SrY2Si2 (P4mm)

SrY2Si2 was modelled from CaSc2Si2 (P4mm; itself a randomly generated crystal) by replacing Ca by Sr, then replacing Sc by Y.

How was it computed?
We optimised the atoms and lattice with plane-wave PBE in VASP, keeping the symmetry. We then ran TASK (GPAW) on the result. For comparison we relaxed it with the machine-learned potential PET-OMat-S.

Computing times, on virtual CPUs of a shared server
Method | k-points | One run
PBE (VASP) | 8×8×5 | not given
TASK (GPAW) | 8×8×5 | 3.6 min on 2 CPUs
PET-OMat-S | n/a | under 1 s on 1 CPU
One run is the wall time to compute the 5-atom cell from scratch, at fixed geometry with those k-points, plus any analysis of its bands, orbitals and charges, which differs between methods.

A machine-learned potential finds that this structure, once disturbed, distorts and gains at least 10 meV per atom.

Where are the atoms?
{"space_group": "P4mm (No. 99)", "abc_angstrom": [5.187, 5.187, 6.85], "angles": [90, 90, 90], "sites": [["Si", "1a", 0, 0, 0.2585], ["Si", "1b", 0.5, 0.5, 0.9023], ["Sr", "1b", 0.5, 0.5, 0.4599], ["Y", "2c", 0, 0.5, 0.0475]]}

Y has 4 Si at 2.78 to 2.97 Å.

What does the calculation predict?
Property | Method and value
Band gap (eV) | PBE gives 0.00, TASK gives 0.58
Formation energy (eV/atom) | PBE gives −0.266, PET-OMat-S gives −0.274
Volume per atom (Å³) | PBE gives 36.86, PET-OMat-S gives 36.74
Bulk modulus (GPa) | PET-OMat-S gives 29
Harmonic-mean hole mass (m_e) | TASK gives 0.55

It has no band gap in PBE.

What is known of its stability?
At 0 K, PET-OMat-S finds it unstable, with imaginary vibration in a supercell of 40 atoms (down to 32i cm⁻¹).